Relaxed structures from a DFT study of one Li atom on free-standing monolayer 1H-MoS2 with one Mo vacancy

They can include metastable forms and reference structures, such as a clean host or a free molecule. Learned potentials proposed many of the starting structures, and made any amorphous part.

A slab (LiMo26S54, net moment 1 μB), relaxed in r2SCAN+rVV10:
81
Lattice="14.2758 8.2421 0 -14.2758 8.2421 0 0 0 17" pbc="T T F"
S -12.542 7.252 6.114
S 3.121 1.806 6.162
S 0 1.938 6.166
S -4.742 4.558 6.203
S -1.592 4.602 6.205
S 1.582 4.641 6.176
S 4.745 4.572 6.177
S -9.445 7.29 6.165
S -6.321 7.312 6.187
S -3.167 7.339 6.195
S 3.166 7.348 6.182
S 6.342 7.316 6.195
S -0.008 7.36 6.185
S 11.138 10.045 6.25
S -7.944 10.066 6.179
S -4.766 10.074 6.202
S -1.593 10.1 6.203
S 1.569 10.099 6.187
S 4.776 10.066 6.185
S 7.949 10.059 6.207
S -6.354 12.811 6.202
S -3.193 12.817 6.236
S 3.206 12.793 6.181
S 6.379 12.796 6.18
S -0.014 12.886 6.23
S 9.519 7.317 6.25
S -1.525 15.591 6.378
Mo 4.725 2.73 7.72
Mo 1.515 2.791 7.706
Mo -6.331 5.482 7.749
Mo 0 5.537 7.744
Mo 3.174 5.516 7.736
Mo 6.326 5.479 7.749
Mo -11.084 8.164 7.677
Mo -7.908 8.233 7.736
Mo 4.755 8.241 7.744
Mo 1.579 8.265 7.742
Mo 3.185 10.973 7.737
Mo 4.799 13.711 7.731
Mo -1.563 2.775 7.78
Mo -3.174 5.514 7.756
Mo -4.757 8.24 7.753
Mo 7.903 8.238 7.77
Mo 11.105 8.219 7.825
Mo -1.585 8.264 7.754
Mo -6.369 10.978 7.751
Mo -3.187 10.978 7.774
Mo -0.008 11.017 7.759
Mo 6.358 10.981 7.753
Mo 9.522 10.977 7.777
Mo -4.787 13.707 7.787
Mo 1.649 13.746 7.75
Mo -1.647 13.763 7.806
S -11.169 10.024 9.234
S -3.153 1.853 9.347
S 0.012 1.901 9.29
S -7.914 4.569 9.307
S -4.753 4.583 9.316
S -1.58 4.629 9.307
S 1.587 4.612 9.286
S 4.73 4.553 9.291
S -9.494 7.307 9.272
S -6.339 7.317 9.304
S -3.169 7.342 9.313
S 3.163 7.34 9.297
S 6.311 7.308 9.31
S 9.445 7.297 9.34
S 0.004 7.356 9.307
S -7.971 10.062 9.293
S -4.785 10.06 9.316
S -1.582 10.087 9.321
S 1.584 10.092 9.302
S 4.762 10.067 9.303
S 7.923 10.069 9.325
S -6.388 12.791 9.32
S -3.214 12.786 9.347
S 3.218 12.792 9.288
S 0.019 12.863 9.31
S 1.665 15.513 9.258
S -1.648 15.523 9.437
Li 11.065 8.154 10.886

A slab (LiMo26S54, net moment 1 μB), relaxed in r2SCAN+rVV10:
81
Lattice="14.2758 8.2421 0 -14.2758 8.2421 0 0 0 17" pbc="T T F"
S -7.899 4.56 6.432
S 4.735 4.563 6.445
S 7.912 4.574 6.444
S -9.471 7.307 6.448
S -6.327 7.313 6.431
S -3.163 7.337 6.439
S -0.006 7.343 6.445
S 3.162 7.338 6.436
S 6.339 7.312 6.439
S -7.96 10.076 6.441
S -4.775 10.075 6.436
S -1.584 10.101 6.444
S 1.57 10.096 6.44
S 4.779 10.063 6.431
S 3.214 12.788 6.447
S -3.126 1.804 6.541
S 3.106 1.801 6.494
S -4.737 4.558 6.458
S -1.586 4.575 6.496
S 1.574 4.6 6.479
S 9.518 7.327 6.495
S 7.96 10.065 6.458
S -3.201 12.817 6.475
S -0.008 12.894 6.491
S 1.702 15.5 6.481
S -1.571 15.576 6.644
S 0.001 1.799 6.659
Mo -4.748 2.742 8.042
Mo 4.728 2.738 8.012
Mo -9.47 5.466 7.998
Mo -6.329 5.484 7.998
Mo -3.18 5.524 8.014
Mo -0.004 5.539 8.029
Mo 3.176 5.519 8.005
Mo 6.323 5.48 8
Mo 9.476 5.474 8.027
Mo -11.058 8.182 8.022
Mo -7.9 8.238 7.992
Mo -4.758 8.244 7.99
Mo 4.757 8.239 7.991
Mo 7.901 8.233 8.013
Mo -1.585 8.267 8
Mo 1.579 8.264 7.996
Mo -6.368 10.984 7.996
Mo -3.193 10.973 8.004
Mo -0.007 11.021 8.01
Mo 3.191 10.963 7.992
Mo 6.361 10.98 7.998
Mo 1.665 13.729 8.017
Mo -1.587 2.788 8.115
Mo 1.533 2.802 8.07
Mo 11.065 8.222 8.113
Mo -1.664 13.755 8.063
S -7.902 4.561 9.561
S -4.757 4.593 9.575
S 4.742 4.572 9.564
S 7.89 4.556 9.568
S -1.609 4.675 9.6
S 1.602 4.666 9.586
S -9.436 7.297 9.553
S -6.326 7.32 9.551
S 6.315 7.311 9.559
S 9.422 7.297 9.598
S -3.174 7.36 9.559
S -0.001 7.373 9.568
S 3.169 7.353 9.553
S -11.131 10.039 9.572
S -7.946 10.067 9.556
S -4.783 10.062 9.553
S -1.588 10.092 9.562
S 1.583 10.09 9.555
S 4.773 10.059 9.551
S 7.92 10.065 9.574
S 11.087 10.081 9.64
S -3.24 12.763 9.583
S 3.237 12.764 9.552
S 0.015 12.866 9.566
S -12.462 7.194 9.65
S -0.002 2.115 9.766
S 12.444 7.186 9.758
Li -14.264 8.234 10.569

A slab (LiMo26S54, net moment 1 μB), relaxed in r2SCAN+rVV10:
81
Lattice="14.2758 8.2421 0 -14.2758 8.2421 0 0 0 17" pbc="T T F"
S -3.161 1.823 6.949
S 0 1.93 6.937
S -7.903 4.562 6.936
S -4.748 4.576 6.941
S -1.595 4.621 6.945
S 1.586 4.629 6.943
S 4.74 4.569 6.94
S 7.903 4.566 6.938
S -12.557 7.248 6.923
S -9.459 7.302 6.943
S -6.329 7.318 6.94
S -3.169 7.346 6.94
S 3.166 7.342 6.942
S 6.329 7.313 6.94
S 9.475 7.312 6.945
S 12.598 7.273 6.934
S -0.003 7.356 6.939
S -7.951 10.071 6.942
S -4.776 10.069 6.941
S -1.586 10.094 6.94
S 1.578 10.091 6.942
S 4.773 10.062 6.94
S 7.938 10.066 6.941
S -3.219 12.793 6.941
S 3.224 12.781 6.943
S -11.145 10.043 6.961
S 0.005 12.875 6.962
Mo -4.751 2.743 8.5
Mo 4.732 2.74 8.5
Mo -1.585 2.787 8.5
Mo 1.532 2.804 8.5
Mo -9.475 5.469 8.5
Mo -6.33 5.486 8.499
Mo -3.179 5.52 8.5
Mo -0.003 5.535 8.5
Mo 3.174 5.514 8.5
Mo 6.324 5.482 8.5
Mo 9.479 5.476 8.499
Mo -11.053 8.18 8.5
Mo -7.905 8.238 8.499
Mo -4.758 8.244 8.499
Mo 4.756 8.239 8.5
Mo 7.905 8.234 8.5
Mo 11.066 8.221 8.5
Mo -1.585 8.265 8.499
Mo 1.58 8.262 8.5
Mo -6.365 10.983 8.499
Mo -3.189 10.976 8.499
Mo -0.006 11.017 8.499
Mo 3.188 10.968 8.5
Mo 6.359 10.981 8.5
Mo 1.67 13.726 8.5
Mo -1.668 13.754 8.499
Li 0.017 16.469 8.501
S -11.144 10.043 10.039
S 0.004 12.875 10.037
S 0 1.93 10.064
S -7.903 4.562 10.063
S -4.748 4.577 10.058
S -1.596 4.622 10.055
S 1.586 4.63 10.058
S 4.74 4.569 10.06
S 7.903 4.565 10.06
S -12.556 7.248 10.077
S -9.459 7.302 10.056
S -6.329 7.318 10.059
S -3.17 7.346 10.059
S 3.166 7.342 10.058
S 6.329 7.313 10.059
S 9.475 7.312 10.054
S 12.598 7.272 10.066
S -0.003 7.356 10.061
S -7.95 10.071 10.057
S -4.776 10.069 10.057
S -1.586 10.095 10.059
S 1.577 10.092 10.057
S 4.773 10.062 10.059
S 7.938 10.066 10.058
S 11.115 10.065 10.051
S -3.219 12.793 10.057
S 3.224 12.781 10.057
